Relaxed surfaces of Ta4Zr4C7 (I4/mmm)

Miller indices refer to the conventional cell with roughly a = 4.6 Å, c = 18.2 Å. A slab's termination, or an adsorbate's site, needn't be the most stable one. Unless it was free, the lattice is the bulk crystal's, which may come from another functional.

A (001) slab (7 C, 4 Ta and 4 Zr atoms), relaxed in RPBE with the first 8 atoms held:
15
Lattice="4.6063 0 0 0 4.6063 0 0 0 22.0029" pbc="T T F"
C 0 0 6.216
Zr 2.303 0 6.421
Zr 0 2.303 6.421
C 2.303 2.303 6.478
Ta 2.303 2.303 8.608
Zr 0 0 8.678
C 2.303 0 8.717
C 0 2.303 8.717
Ta 2.303 0 10.929
Ta 0 2.303 10.929
C 0 0 10.953
Ta 2.303 2.303 12.904
Zr 0 0 13.158
C 2.303 0 13.19
C 0 2.303 13.19

A (001) slab (7 C, 4 Ta and 4 Zr atoms), relaxed in RPBE with the first 7 atoms held:
15
Lattice="4.6063 0 0 0 4.6063 0 0 0 22.0029" pbc="T T F"
C 2.303 0 6.317
C 0 2.303 6.317
Zr 0 0 6.354
Ta 2.303 2.303 6.605
C 0 0 8.573
Ta 2.303 0 8.573
Ta 0 2.303 8.573
Zr 0 0 10.805
C 2.303 0 10.823
C 0 2.303 10.823
Ta 2.303 2.303 10.863
C 2.303 2.303 13.009
Zr 2.303 0 13.085
Zr 0 2.303 13.085
C 0 0 13.286

A (001) slab with CO added as an adsorbate (15 C, 1 O, 8 Ta and 8 Zr atoms), relaxed in RPBE with the first 16 atoms held:
32
Lattice="4.6063 4.6063 0 -4.6063 4.6063 0 0 0 22.0029" pbc="T T F"
C 0 0 6.216
C 0 4.606 6.216
Zr 0 2.303 6.421
Zr -2.303 4.606 6.421
Zr 2.303 4.606 6.421
Zr 0 6.91 6.421
C -2.303 2.303 6.478
C 2.303 2.303 6.478
Ta -2.303 2.303 8.608
Ta 2.303 2.303 8.608
Zr 0 0 8.678
C 0 2.303 8.717
C -2.303 4.606 8.717
Zr 0 4.606 8.678
C 2.303 4.606 8.717
C 0 6.91 8.717
Ta -0.006 2.304 10.927
Ta -2.304 4.602 10.927
Ta 2.303 4.614 10.928
Ta 0.006 6.91 10.928
C -0.001 0.001 10.957
C -0.001 4.606 10.958
Ta 2.302 2.305 12.916
Ta -2.306 2.305 13.058
Zr -0.001 0.002 13.154
C 0.025 2.305 13.177
C -2.305 4.633 13.177
Zr -0.002 4.607 13.154
C 2.302 4.581 13.177
C -0.028 6.911 13.177
C 2.287 6.897 15.204
O 2.275 6.887 16.362

A (001) slab with CO added as an adsorbate (15 C, 1 O, 8 Ta and 8 Zr atoms), relaxed in RPBE with the first 14 atoms held:
32
Lattice="4.6063 4.6063 0 -4.6063 4.6063 0 0 0 22.0029" pbc="T T F"
C 0 2.303 6.317
C -2.303 4.606 6.317
C 2.303 4.606 6.317
C 0 6.91 6.317
Zr 0 0 6.354
Zr 0 4.606 6.354
Ta -2.303 2.303 6.605
Ta 2.303 2.303 6.605
C 0 0 8.573
Ta 0 2.303 8.573
Ta -2.303 4.606 8.573
C 0 4.606 8.573
Ta 2.303 4.606 8.573
Ta 0 6.91 8.573
Zr 0 0 10.742
Ta -2.302 2.302 10.844
C 0 2.295 10.827
Ta 2.303 2.303 10.844
C -2.312 4.606 10.826
Zr 0 4.606 10.782
C 2.312 4.606 10.827
C 0 6.918 10.826
C -2.303 2.303 13.023
C -2.302 6.909 13.023
Zr 0 2.356 13.066
Zr -2.249 4.606 13.063
Zr 2.25 4.607 13.066
Zr 0 6.855 13.063
C 0 4.606 13.246
C -4.601 4.601 13.736
C -4.606 4.606 15.058
O -0.006 0.006 16.249
